Relaxed structures from a DFT study of the Si vacancy at the C core of the basal 30° Shockley partial in SiC (P63mc)

They can include metastable forms and reference structures, such as a clean host or a free molecule. Learned potentials proposed many of the starting structures, and made any amorphous part.

The defect in the dipole's cell (C448Si447, charge -2, net moment 2 μB), relaxed in r2SCAN:
895
Lattice="19.1785 -20.1684 -0.681 18.2296 20.1684 0.7312 0 0 12.3107" pbc="T T T"
Si 17.122 0.307 0.037
Si 20.812 -2.199 0.137
C 15.383 -0.337 0.092
C 17.27 -17.958 0.19
Si 20.839 -17.332 0.193
C 20.886 -15.441 0.247
C 20.897 -5.353 0.245
Si 19.102 -4.727 0.235
C 19.052 -2.835 0.164
C 24.432 -2.799 0.187
Si 15.478 -2.218 0.204
Si 26.207 -2.136 0.197
C 15.552 -15.436 0.286
Si 19.115 -14.809 0.259
C 19.14 -12.914 0.291
C 24.497 -12.921 0.312
Si 15.585 -12.289 0.327
Si 20.926 -12.289 0.291
C 15.593 -10.408 0.329
C 20.932 -10.398 0.303
Si 17.369 -9.773 0.305
Si 22.714 -9.761 0.323
C 17.364 -7.883 0.289
C 22.706 -7.859 0.318
Si 15.582 -7.261 0.305
Si 20.918 -7.243 0.286
C 15.565 -5.383 0.281
Si 13.782 -4.753 0.327
Si 24.472 -4.695 0.279
C 13.744 -2.878 0.302
C 13.805 -12.907 0.367
C 10.257 -10.395 0.432
C 26.286 -10.396 0.383
Si 12.037 -9.776 0.381
Si 28.071 -9.767 0.447
C 12.035 -7.899 0.365
Si 10.256 -7.284 0.425
Si 26.285 -7.21 0.391
C 10.254 -5.421 0.432
C 26.281 -5.297 0.359
Si 10.303 -2.278 0.355
C 28.066 -7.852 0.475
Si 8.493 -4.772 0.504
Si 29.896 -4.699 0.542
C 8.509 -2.899 0.545
C 31.674 -5.349 0.595
C 29.941 -2.8 0.603
Si 8.71 0.286 0.58
C 3.226 -2.842 0.666
Si 5.01 -2.216 0.651
Si 31.755 -2.192 0.689
C 5.078 -0.323 0.748
C 31.881 -0.297 0.836
Si 3.333 0.315 0.776
Si 35.424 0.321 0.836
Si 30.142 0.344 0.91
C 3.425 2.205 0.869
Si 7.062 2.795 0.929
C 8.845 2.142 0.974
C 30.202 2.241 1.026
Si 33.741 2.844 0.961
C 7.084 4.696 0.989
Si 5.305 5.341 0.961
Si 7.11 7.865 1.036
Si 28.479 2.97 1.143
Si 10.701 5.283 1.102
Si 32.017 5.373 1.071
C 10.687 7.215 1.116
C 12.491 4.663 1.243
C 28.49 4.825 1.164
Si 26.708 5.42 1.242
C 26.708 7.296 1.233
Si 12.47 7.846 1.198
Si 28.487 7.904 1.175
C 12.464 9.756 1.211
Si 24.927 10.401 1.231
C 24.931 12.28 1.228
Si 12.473 12.922 1.245
C 24.997 2.252 1.316
Si 12.464 2.685 1.26
C 23.18 4.752 1.322
Si 16.064 5.34 1.319
Si 21.399 5.371 1.341
C 16.05 7.244 1.277
C 21.383 7.264 1.308
Si 17.822 7.871 1.3
Si 23.151 7.897 1.285
C 17.818 9.765 1.29
C 23.15 9.776 1.267
Si 14.247 10.387 1.257
Si 19.595 10.398 1.291
C 14.254 12.292 1.279
C 19.605 12.293 1.3
Si 17.829 12.914 1.307
Si 23.163 12.912 1.272
C 17.855 14.805 1.339
C 23.179 14.794 1.303
Si 16.084 15.438 1.337
Si 21.417 15.434 1.338
Si 25.07 0.352 1.437
C 14.315 2.165 1.404
C 19.702 2.215 1.427
Si 17.903 2.83 1.423
Si 23.219 2.864 1.372
C 17.861 4.724 1.354
C 16.135 17.334 1.399
Si 17.927 17.964 1.416
C 23.341 -0.297 1.527
Si 19.797 0.319 1.536
C 18.004 19.86 1.494
C 18.056 -0.324 1.577
Si 14.363 0.261 1.588
C 19.931 -17.959 1.718
Si 18.169 -17.329 1.738
C 16.393 -2.852 1.742
C 21.73 -2.822 1.698
Si 18.141 -2.21 1.692
Si 23.498 -2.181 1.691
C 18.215 -15.44 1.793
Si 16.447 -14.806 1.824
Si 21.795 -14.815 1.796
C 21.817 -12.915 1.828
Si 18.252 -12.291 1.836
Si 23.607 -12.292 1.849
C 18.261 -10.405 1.842
Si 20.039 -9.767 1.839
C 20.032 -7.873 1.827
Si 18.247 -7.252 1.821
C 18.227 -5.368 1.786
C 23.582 -5.333 1.821
Si 16.438 -4.739 1.801
Si 21.78 -4.717 1.778
C 27.207 -2.72 1.817
C 12.711 -0.45 1.829
C 16.471 -12.915 1.857
Si 12.924 -12.277 1.917
C 12.928 -10.403 1.911
C 23.609 -10.394 1.868
Si 14.703 -9.773 1.871
Si 25.394 -9.757 1.912
C 14.697 -7.888 1.853
C 25.387 -7.844 1.919
Si 12.915 -7.267 1.892
Si 23.597 -7.229 1.861
C 12.899 -5.393 1.883
Si 27.191 -4.654 1.903
Si 12.84 -2.228 1.854
Si 9.365 -9.775 1.98
C 9.364 -7.903 1.969
Si 7.594 -7.272 2.026
Si 28.966 -7.224 2.031
C 7.603 -5.401 2.05
C 28.976 -5.316 2.05
Si 11.119 -4.757 1.956
C 11.075 -2.856 1.973
Si 5.848 -4.744 2.108
Si 7.686 -2.249 2.116
Si 29.052 -2.159 2.144
Si 32.583 -4.723 2.158
C 5.886 -2.851 2.164
C 32.634 -2.824 2.227
Si 2.355 -2.207 2.215
C 7.844 -0.357 2.188
Si 34.434 -2.201 2.265
C 2.422 -0.312 2.291
Si 0.672 0.319 2.314
Si 6.045 0.292 2.272
Si 27.634 0.549 2.348
C 34.522 -0.306 2.364
Si 32.764 0.329 2.401
C 6.127 2.18 2.436
Si 4.351 2.821 2.425
C 29.274 -0.293 2.455
C 32.845 2.218 2.495
C 4.393 4.716 2.484
Si 8.006 5.307 2.549
Si 9.794 2.715 2.599
Si 31.092 2.86 2.566
C 9.79 4.646 2.614
C 31.125 4.748 2.616
C 8.006 7.226 2.579
Si 9.795 7.846 2.644
C 27.619 2.368 2.706
Si 29.369 5.417 2.696
C 29.376 7.293 2.706
C 9.786 9.758 2.675
Si 11.569 10.391 2.74
Si 25.849 2.917 2.825
C 25.826 4.79 2.799
Si 13.38 5.307 2.772
Si 24.051 5.396 2.845
C 13.373 7.227 2.751
C 18.72 7.254 2.846
C 24.042 7.281 2.821
Si 15.148 7.858 2.803
Si 20.49 7.882 2.844
Si 25.816 7.903 2.779
C 15.143 9.758 2.802
C 20.486 9.77 2.829
C 25.815 9.775 2.762
Si 16.923 10.391 2.826
Si 22.262 10.403 2.81
C 11.57 12.303 2.769
C 16.933 12.291 2.841
C 22.27 12.291 2.813
Si 15.153 12.914 2.828
Si 20.498 12.916 2.839
C 11.598 2.11 2.875
C 22.354 2.23 2.93
Si 15.21 2.8 2.925
C 15.184 4.703 2.855
C 20.525 4.735 2.891
Si 18.737 5.356 2.885
C 15.18 14.808 2.861
C 20.52 14.803 2.87
Si 18.754 15.436 2.887
C 18.799 17.331 2.945
C 26.054 -0.247 2.99
Si 22.441 0.335 3.047
C 17.029 2.201 2.97
Si 20.569 2.845 2.951
C 15.411 -0.341 3.137
C 20.698 -0.312 3.094
Si 17.135 0.303 3.091
C 19.05 -2.835 3.245
Si 20.81 -2.198 3.216
C 17.27 -17.957 3.267
Si 20.84 -17.333 3.268
C 20.887 -15.442 3.324
Si 19.115 -14.81 3.337
C 20.896 -5.354 3.325
Si 19.102 -4.728 3.314
C 24.448 -2.786 3.263
Si 15.483 -2.222 3.272
Si 26.235 -2.117 3.281
Si 11.815 0.214 3.267
C 15.552 -15.436 3.363
C 13.806 -12.907 3.444
C 19.14 -12.915 3.369
C 24.498 -12.921 3.389
Si 15.585 -12.29 3.403
Si 20.926 -12.29 3.368
C 15.593 -10.408 3.404
C 20.932 -10.398 3.381
Si 17.37 -9.774 3.382
Si 22.714 -9.762 3.401
C 12.034 -7.9 3.443
C 17.366 -7.886 3.365
C 22.706 -7.861 3.396
Si 15.586 -7.265 3.383
Si 20.917 -7.243 3.364
C 15.571 -5.391 3.356
C 26.283 -5.297 3.434
Si 13.789 -4.771 3.406
Si 24.478 -4.688 3.356
C 13.758 -2.912 3.373
C 10.256 -10.393 3.51
C 26.287 -10.4 3.459
Si 12.037 -9.776 3.457
Si 28.071 -9.768 3.523
Si 10.255 -7.287 3.494
Si 26.285 -7.21 3.467
C 10.25 -5.424 3.504
C 28.067 -7.852 3.551
Si 8.483 -4.787 3.59
Si 29.895 -4.7 3.625
Si 10.241 -2.319 3.606
C 31.674 -5.349 3.673
C 8.478 -2.919 3.652
C 3.226 -2.842 3.737
C 29.937 -2.802 3.693
Si 5.011 -2.217 3.719
Si 31.75 -2.187 3.774
C 5.088 -0.323 3.787
Si 3.337 0.313 3.831
Si 8.611 0.261 3.839
C 31.861 -0.293 3.932
Si 35.426 0.321 3.914
C 3.428 2.204 3.943
Si 30.103 0.352 4.005
Si 7.045 2.801 4.014
Si 33.741 2.845 4.038
Si 5.303 5.343 4.038
C 8.814 2.14 4.075
C 30.204 2.239 4.11
C 7.082 4.698 4.068
Si 32.018 5.373 4.148
Si 7.113 7.86 4.113
C 10.224 -0.517 4.171
Si 28.473 2.927 4.23
C 28.485 4.801 4.246
Si 10.7 5.29 4.181
C 10.689 7.213 4.192
C 12.498 4.682 4.314
Si 26.71 5.414 4.32
C 26.708 7.293 4.311
Si 12.473 7.846 4.272
Si 28.486 7.906 4.253
C 12.464 9.754 4.288
C 23.15 9.776 4.344
Si 14.247 10.387 4.334
Si 24.927 10.401 4.307
C 24.931 12.281 4.304
Si 12.473 12.922 4.322
Si 23.163 12.912 4.347
C 24.997 2.261 4.39
Si 12.523 2.776 4.391
Si 23.22 2.865 4.446
C 17.86 4.722 4.431
C 23.18 4.753 4.399
Si 16.064 5.337 4.392
Si 21.4 5.371 4.418
C 16.05 7.241 4.353
C 21.383 7.264 4.385
Si 17.823 7.871 4.377
Si 23.152 7.897 4.362
C 17.817 9.764 4.367
Si 19.595 10.397 4.369
C 14.254 12.292 4.357
C 19.605 12.292 4.378
Si 17.829 12.914 4.385
C 17.855 14.805 4.416
C 23.179 14.794 4.375
Si 16.084 15.438 4.415
Si 21.417 15.434 4.413
Si 25.11 0.37 4.498
C 14.35 2.183 4.485
C 19.7 2.215 4.505
Si 17.902 2.829 4.498
C 16.136 17.334 4.476
Si 17.927 17.964 4.494
C 23.363 -0.288 4.588
Si 19.792 0.319 4.617
C 18.005 19.859 4.573
C 18.045 -0.321 4.661
Si 14.528 0.284 4.658
C 19.934 -17.96 4.795
Si 18.17 -17.331 4.815
C 16.388 -2.847 4.824
C 21.734 -2.819 4.773
Si 18.139 -2.208 4.772
Si 23.503 -2.173 4.763
C 12.845 -0.374 4.79
C 18.215 -15.441 4.871
Si 16.447 -14.807 4.902
Si 21.792 -14.811 4.873
C 16.47 -12.915 4.935
C 21.816 -12.913 4.906
Si 18.252 -12.29 4.914
Si 23.607 -12.293 4.927
C 18.26 -10.404 4.92
C 23.609 -10.394 4.946
Si 14.708 -9.779 4.949
Si 20.038 -9.768 4.917
C 14.707 -7.9 4.932
C 20.03 -7.873 4.905
Si 18.246 -7.252 4.898
Si 23.598 -7.229 4.937
C 18.224 -5.367 4.865
C 23.583 -5.333 4.895
Si 16.435 -4.737 4.88
Si 21.782 -4.715 4.855
C 27.198 -2.729 4.898
Si 12.882 -2.262 4.899
Si 12.924 -12.276 4.994
C 12.929 -10.402 4.989
Si 25.394 -9.758 4.989
C 9.366 -7.895 5.049
C 25.388 -7.844 4.996
Si 12.93 -7.29 4.972
C 12.928 -5.433 4.963
Si 11.158 -4.838 5.029
Si 27.189 -4.657 4.982
C 11.171 -3.014 5.037
Si 9.366 -9.771 5.058
Si 7.591 -7.275 5.106
Si 28.965 -7.225 5.109
C 7.593 -5.406 5.132
C 28.974 -5.319 5.128
Si 5.835 -4.752 5.186
Si 32.585 -4.724 5.235
C 5.848 -2.868 5.245
Si 7.612 -2.247 5.201
Si 29.022 -2.148 5.223
C 32.639 -2.827 5.302
Si 2.362 -2.207 5.293
Si 34.437 -2.201 5.342
C 7.618 -0.356 5.293
C 2.441 -0.312 5.367
C 34.529 -0.306 5.439
Si 0.68 0.318 5.391
Si 5.937 0.306 5.365
C 29.162 -0.262 5.516
Si 32.776 0.33 5.47
C 6.101 2.192 5.517
Si 4.338 2.832 5.505
C 32.849 2.22 5.573
Si 31.096 2.862 5.641
C 4.387 4.723 5.561
Si 8.006 5.309 5.629
Si 9.803 2.737 5.674
C 9.795 4.657 5.692
C 31.126 4.75 5.692
C 8.007 7.226 5.658
Si 9.795 7.847 5.723
C 27.59 2.372 5.779
Si 29.371 5.42 5.765
C 13.372 7.229 5.828
C 29.377 7.294 5.78
C 9.786 9.759 5.752
C 25.816 9.777 5.839
Si 11.569 10.392 5.817
C 11.569 12.303 5.846
C 10.243 -0.517 5.907
C 11.633 2.156 5.941
Si 25.835 2.928 5.9
C 15.185 4.71 5.938
C 25.82 4.797 5.878
Si 13.385 5.318 5.862
Si 24.048 5.4 5.922
C 18.72 7.254 5.923
C 24.041 7.284 5.899
Si 15.15 7.859 5.88
Si 20.491 7.883 5.922
Si 25.816 7.904 5.856
C 15.143 9.758 5.879
C 20.487 9.771 5.906
Si 16.924 10.391 5.903
Si 22.263 10.404 5.888
C 16.933 12.291 5.918
C 22.271 12.293 5.891
Si 15.154 12.914 5.905
Si 20.499 12.916 5.917
C 15.181 14.808 5.938
C 20.522 14.804 5.948
C 25.947 -0.284 6.047
C 22.358 2.23 6.007
Si 15.221 2.814 6.02
Si 20.571 2.845 6.028
C 20.526 4.735 5.968
Si 18.739 5.357 5.962
Si 18.755 15.437 5.965
C 18.802 17.332 6.022
Si 22.454 0.335 6.115
Si 27.589 0.554 6.142
C 17.03 2.204 6.054
C 20.71 -0.311 6.168
Si 11.87 0.264 6.215
Si 17.137 0.308 6.189
C 17.27 -17.958 6.346
Si 20.838 -17.332 6.348
C 19.054 -2.835 6.321
C 24.432 -2.799 6.342
Si 20.815 -2.198 6.292
C 15.394 -0.332 6.251
C 15.552 -15.436 6.441
C 20.886 -15.441 6.402
Si 19.114 -14.809 6.414
C 19.14 -12.914 6.447
Si 20.926 -12.289 6.446
C 17.363 -7.882 6.444
Si 20.918 -7.243 6.441
C 15.563 -5.379 6.437
C 20.898 -5.353 6.401
Si 19.103 -4.727 6.39
Si 24.472 -4.695 6.435
Si 15.488 -2.217 6.36
Si 26.207 -2.136 6.352
C 13.805 -12.907 6.523
C 24.5 -12.923 6.467
Si 15.585 -12.289 6.483
C 15.593 -10.408 6.485
C 20.932 -10.398 6.459
C 26.287 -10.399 6.536
Si 12.036 -9.776 6.538
Si 17.369 -9.772 6.46
Si 22.714 -9.761 6.478
C 12.033 -7.9 6.522
C 22.706 -7.859 6.473
Si 15.581 -7.259 6.461
Si 26.285 -7.21 6.546
C 26.281 -5.297 6.514
Si 13.78 -4.752 6.482
C 13.742 -2.866 6.457
Si 10.258 -2.314 6.505
C 10.257 -10.395 6.588
Si 28.071 -9.767 6.601
C 28.066 -7.852 6.629
Si 10.255 -7.284 6.581
C 10.251 -5.417 6.589
C 31.674 -5.349 6.75
Si 8.484 -4.781 6.658
Si 29.896 -4.698 6.697
C 8.489 -2.906 6.697
Si 8.673 0.25 6.745
C 3.224 -2.843 6.821
C 29.941 -2.8 6.758
Si 5.007 -2.218 6.807
Si 31.755 -2.192 6.844
C 5.077 -0.325 6.902
Si 3.331 0.314 6.931
C 31.881 -0.297 6.991
Si 35.424 0.321 6.992
C 3.424 2.204 7.024
Si 30.142 0.344 7.066
C 8.843 2.12 7.132
Si 7.054 2.788 7.086
Si 33.74 2.844 7.116
C 7.088 4.69 7.144
Si 5.305 5.339 7.115
C 30.202 2.241 7.181
Si 32.017 5.373 7.226
Si 7.113 7.862 7.191
Si 28.479 2.97 7.298
C 28.489 4.825 7.32
Si 10.697 5.297 7.267
C 10.689 7.218 7.271
Si 12.473 7.854 7.35
Si 28.487 7.903 7.331
C 12.495 4.691 7.397
Si 26.708 5.42 7.397
C 16.052 7.246 7.431
C 26.707 7.296 7.389
Si 23.151 7.897 7.44
C 12.464 9.759 7.364
C 17.819 9.766 7.445
C 23.15 9.776 7.422
Si 14.248 10.389 7.412
Si 19.596 10.398 7.447
Si 24.927 10.401 7.386
C 14.254 12.293 7.434
C 24.93 12.28 7.384
Si 12.473 12.923 7.4
Si 23.162 12.911 7.428
C 24.997 2.252 7.471
Si 12.513 2.785 7.497
Si 23.219 2.864 7.527
C 17.863 4.726 7.508
C 23.18 4.753 7.477
Si 16.07 5.345 7.474
Si 21.399 5.371 7.496
C 21.383 7.264 7.463
Si 17.825 7.873 7.455
C 19.605 12.293 7.455
Si 17.83 12.915 7.462
C 17.855 14.806 7.494
C 23.178 14.793 7.459
Si 16.084 15.438 7.493
Si 21.416 15.433 7.493
Si 25.071 0.353 7.593
C 14.334 2.192 7.571
C 19.704 2.216 7.582
Si 17.908 2.834 7.579
C 16.135 17.334 7.554
Si 17.927 17.964 7.571
C 18.005 19.859 7.649
C 18.062 -0.321 7.733
C 23.342 -0.297 7.684
Si 19.802 0.32 7.691
Si 18.146 -2.208 7.848
Si 23.499 -2.18 7.846
Si 14.436 0.297 7.764
C 19.931 -17.959 7.873
Si 18.169 -17.329 7.893
C 18.215 -15.44 7.948
C 18.226 -5.366 7.942
Si 21.78 -4.716 7.934
C 16.394 -2.847 7.9
C 21.731 -2.822 7.854
C 12.646 -0.338 7.87
Si 16.447 -14.806 7.98
Si 21.794 -14.814 7.95
C 16.471 -12.915 8.012
C 21.817 -12.915 7.983
Si 18.252 -12.29 7.991
Si 23.606 -12.292 8.003
C 18.26 -10.403 7.997
C 23.609 -10.393 8.022
Si 14.702 -9.772 8.027
Si 20.039 -9.767 7.995
C 14.695 -7.885 8.009
C 20.031 -7.872 7.982
Si 12.913 -7.265 8.048
Si 18.247 -7.251 7.976
Si 23.597 -7.228 8.016
C 12.894 -5.385 8.036
C 23.582 -5.333 7.976
Si 16.438 -4.736 7.958
C 27.207 -2.719 7.972
Si 12.828 -2.217 7.99
Si 12.924 -12.276 8.073
C 12.928 -10.402 8.067
Si 9.365 -9.774 8.135
Si 25.394 -9.757 8.066
C 9.363 -7.901 8.125
C 25.387 -7.844 8.073
Si 11.117 -4.751 8.112
Si 27.191 -4.653 8.059
C 11.068 -2.831 8.121
Si 7.593 -7.272 8.184
Si 28.966 -7.223 8.186
C 7.602 -5.399 8.208
C 28.976 -5.315 8.205
Si 5.845 -4.745 8.265
Si 32.583 -4.722 8.313
C 5.881 -2.853 8.322
Si 7.677 -2.253 8.28
Si 29.052 -2.159 8.299
C 32.634 -2.824 8.382
Si 2.355 -2.207 8.371
Si 34.434 -2.201 8.421
C 7.831 -0.363 8.351
C 2.422 -0.312 8.447
Si 6.035 0.291 8.432
C 34.522 -0.306 8.52
Si 0.671 0.319 8.47
Si 27.635 0.549 8.504
C 29.274 -0.293 8.61
Si 32.764 0.329 8.557
C 6.122 2.18 8.592
Si 4.347 2.821 8.58
C 4.391 4.716 8.638
C 32.845 2.218 8.651
Si 31.092 2.86 8.722
Si 8.002 5.313 8.709
C 8.005 7.23 8.735
Si 9.782 2.732 8.768
C 9.786 4.657 8.769
C 31.125 4.748 8.771
Si 9.793 7.852 8.802
C 9.786 9.762 8.829
C 27.619 2.368 8.861
Si 13.391 5.34 8.938
Si 29.369 5.417 8.851
C 13.377 7.246 8.899
C 29.376 7.293 8.861
Si 25.816 7.904 8.934
C 25.815 9.776 8.917
Si 11.57 10.393 8.896
C 11.57 12.304 8.924
C 11.595 2.152 9.027
Si 25.849 2.917 8.981
C 15.188 4.718 9.012
C 20.524 4.736 9.047
C 25.826 4.79 8.954
Si 18.738 5.357 9.042
Si 24.051 5.396 9
C 18.719 7.255 9.002
C 24.042 7.281 8.977
Si 15.152 7.866 8.957
Si 20.49 7.883 9
C 15.146 9.763 8.957
C 20.486 9.771 8.984
Si 16.925 10.394 8.981
Si 22.262 10.403 8.966
C 16.934 12.293 8.996
C 22.27 12.291 8.969
Si 15.154 12.915 8.983
Si 20.498 12.916 8.995
C 15.18 14.809 9.016
C 20.52 14.803 9.027
Si 18.754 15.436 9.043
C 26.054 -0.247 9.146
C 17.033 2.208 9.127
C 22.354 2.23 9.086
Si 15.222 2.822 9.105
Si 20.569 2.846 9.108
C 18.799 17.331 9.1
Si 17.143 0.311 9.246
Si 22.441 0.335 9.203
C 15.408 -0.329 9.291
C 20.698 -0.311 9.251
C 17.27 -17.957 9.423
Si 20.839 -17.333 9.424
C 19.051 -2.834 9.401
C 24.449 -2.786 9.419
Si 15.483 -2.216 9.428
Si 20.81 -2.198 9.372
Si 26.235 -2.117 9.436
C 15.553 -15.436 9.518
C 20.887 -15.441 9.48
Si 19.115 -14.809 9.492
C 19.14 -12.914 9.524
C 24.495 -12.918 9.544
Si 20.926 -12.289 9.524
C 20.932 -10.398 9.536
Si 17.369 -9.772 9.537
C 17.363 -7.882 9.52
Si 15.582 -7.26 9.538
Si 20.917 -7.243 9.52
C 15.564 -5.381 9.511
C 20.896 -5.353 9.48
Si 19.101 -4.727 9.469
Si 24.478 -4.688 9.512
C 13.743 -2.873 9.509
Si 11.776 0.289 9.513
C 13.806 -12.907 9.6
Si 15.585 -12.289 9.559
C 15.593 -10.407 9.559
C 26.286 -10.395 9.613
Si 12.037 -9.775 9.613
Si 22.714 -9.762 9.556
C 12.034 -7.897 9.597
C 22.706 -7.861 9.551
Si 10.255 -7.283 9.649
Si 26.285 -7.21 9.622
C 26.283 -5.297 9.59
Si 13.782 -4.753 9.554
C 10.257 -10.393 9.665
Si 28.071 -9.766 9.68
C 28.067 -7.851 9.707
C 10.251 -5.418 9.658
Si 8.485 -4.781 9.749
C 31.674 -5.349 9.828
Si 29.895 -4.7 9.78
C 8.483 -2.91 9.81
C 29.937 -2.802 9.849
Si 10.243 -2.299 9.774
C 3.226 -2.842 9.894
Si 5.011 -2.217 9.879
Si 31.75 -2.187 9.929
C 5.085 -0.323 9.947
Si 3.336 0.314 9.988
Si 8.604 0.277 9.999
C 31.861 -0.293 10.088
Si 35.426 0.321 10.07
C 3.427 2.205 10.099
Si 30.103 0.352 10.161
C 8.801 2.153 10.225
Si 7.041 2.808 10.17
Si 33.741 2.845 10.193
C 7.075 4.705 10.223
Si 5.3 5.346 10.193
C 30.204 2.239 10.265
Si 10.698 5.304 10.346
Si 32.018 5.373 10.303
C 10.687 7.226 10.346
Si 7.109 7.867 10.269
C 10.222 -0.494 10.366
Si 28.473 2.927 10.385
C 12.506 4.722 10.449
C 28.485 4.801 10.401
Si 12.473 7.85 10.43
Si 28.486 7.906 10.409
C 12.465 9.758 10.443
C 24.996 2.261 10.545
Si 26.71 5.414 10.475
C 16.049 7.246 10.51
C 21.383 7.265 10.541
C 26.709 7.293 10.466
Si 17.822 7.872 10.534
Si 23.151 7.897 10.517
C 17.818 9.765 10.523
C 23.15 9.777 10.5
Si 14.248 10.389 10.49
Si 19.596 10.398 10.525
Si 24.927 10.402 10.463
C 14.254 12.293 10.512
C 19.605 12.293 10.533
C 24.931 12.282 10.461
Si 12.473 12.922 10.478
Si 17.83 12.915 10.541
Si 23.163 12.912 10.504
C 23.179 14.794 10.533
C 14.342 2.201 10.641
Si 12.494 2.81 10.586
Si 23.219 2.865 10.602
C 17.86 4.725 10.588
C 23.18 4.753 10.554
Si 16.064 5.342 10.556
Si 21.399 5.372 10.574
C 17.855 14.806 10.572
Si 16.084 15.438 10.571
Si 21.417 15.434 10.569
C 16.136 17.334 10.632
Si 17.927 17.964 10.649
C 23.362 -0.288 10.744
Si 25.11 0.37 10.654
C 19.699 2.215 10.662
Si 17.902 2.831 10.661
C 18.005 19.859 10.728
C 12.893 -0.429 10.779
C 18.038 -0.32 10.816
Si 14.52 0.31 10.834
Si 19.787 0.319 10.773
C 21.734 -2.819 10.929
Si 18.135 -2.207 10.926
Si 23.503 -2.173 10.919
C 19.934 -17.96 10.951
Si 18.17 -17.33 10.971
C 18.215 -15.441 11.026
Si 21.791 -14.81 11.029
C 18.223 -5.366 11.019
Si 16.433 -4.735 11.035
Si 21.782 -4.715 11.01
C 16.383 -2.846 10.976
Si 16.447 -14.806 11.058
C 16.47 -12.914 11.09
C 21.815 -12.912 11.061
Si 12.924 -12.275 11.149
Si 18.252 -12.29 11.069
Si 23.606 -12.292 11.082
C 12.929 -10.401 11.144
C 18.26 -10.403 11.075
C 23.609 -10.393 11.101
Si 14.707 -9.778 11.104
Si 20.038 -9.767 11.072
Si 25.394 -9.757 11.144
C 14.707 -7.899 11.086
C 20.03 -7.872 11.06
Si 12.931 -7.285 11.125
Si 18.245 -7.251 11.054
Si 23.598 -7.228 11.093
C 12.93 -5.426 11.112
C 23.583 -5.333 11.05
Si 27.189 -4.657 11.137
C 27.198 -2.73 11.053
Si 12.864 -2.244 11.082
Si 9.366 -9.77 11.213
C 9.366 -7.894 11.203
C 25.388 -7.843 11.152
Si 11.158 -4.833 11.187
C 11.173 -3.015 11.19
Si 7.593 -7.272 11.262
Si 28.966 -7.225 11.265
C 7.596 -5.402 11.288
C 28.974 -5.319 11.284
Si 5.839 -4.749 11.343
Si 32.585 -4.724 11.39
C 5.855 -2.865 11.402
Si 2.362 -2.207 11.449
Si 7.625 -2.237 11.368
Si 29.022 -2.148 11.378
C 32.639 -2.827 11.458
Si 34.437 -2.201 11.497
C 2.441 -0.312 11.524
C 7.618 -0.346 11.452
Si 0.68 0.318 11.547
Si 5.938 0.312 11.524
C 34.529 -0.306 11.595
Si 32.776 0.33 11.626
C 29.162 -0.262 11.671
C 6.099 2.197 11.673
C 32.849 2.22 11.728
Si 4.338 2.835 11.661
C 4.385 4.726 11.717
Si 9.832 2.755 11.824
Si 31.096 2.862 11.796
C 9.766 4.689 11.841
C 31.126 4.75 11.848
Si 8 5.326 11.783
C 7.997 7.24 11.812
C 27.59 2.372 11.934
Si 29.371 5.42 11.92
C 29.377 7.294 11.936
Si 9.791 7.848 11.88
C 9.786 9.761 11.908
C 10.18 -0.541 11.983
C 11.576 2.278 12.025
C 25.82 4.797 12.034
Si 13.375 5.312 12.025
C 13.371 7.231 11.986
Si 15.147 7.859 12.038
Si 25.816 7.904 12.011
C 15.143 9.759 12.035
C 25.816 9.778 11.994
Si 11.57 10.391 11.974
Si 22.263 10.404 12.044
C 11.57 12.303 12.002
C 22.271 12.293 12.046
Si 25.835 2.928 12.055
C 15.182 4.71 12.095
C 20.526 4.735 12.124
Si 18.738 5.357 12.119
Si 24.048 5.4 12.078
C 18.72 7.254 12.079
C 24.041 7.284 12.054
Si 20.49 7.883 12.077
C 20.486 9.771 12.062
Si 16.924 10.392 12.059
C 16.933 12.291 12.074
Si 15.154 12.914 12.061
Si 20.499 12.916 12.073
C 15.181 14.808 12.093
C 20.522 14.804 12.104
Si 18.755 15.437 12.121
C 25.947 -0.284 12.202
C 17.026 2.204 12.21
C 22.357 2.23 12.163
Si 15.207 2.809 12.184
Si 20.57 2.845 12.184
C 18.802 17.332 12.178
C 20.706 -0.312 12.323
Si 22.452 0.335 12.27
Si 27.589 0.553 12.297
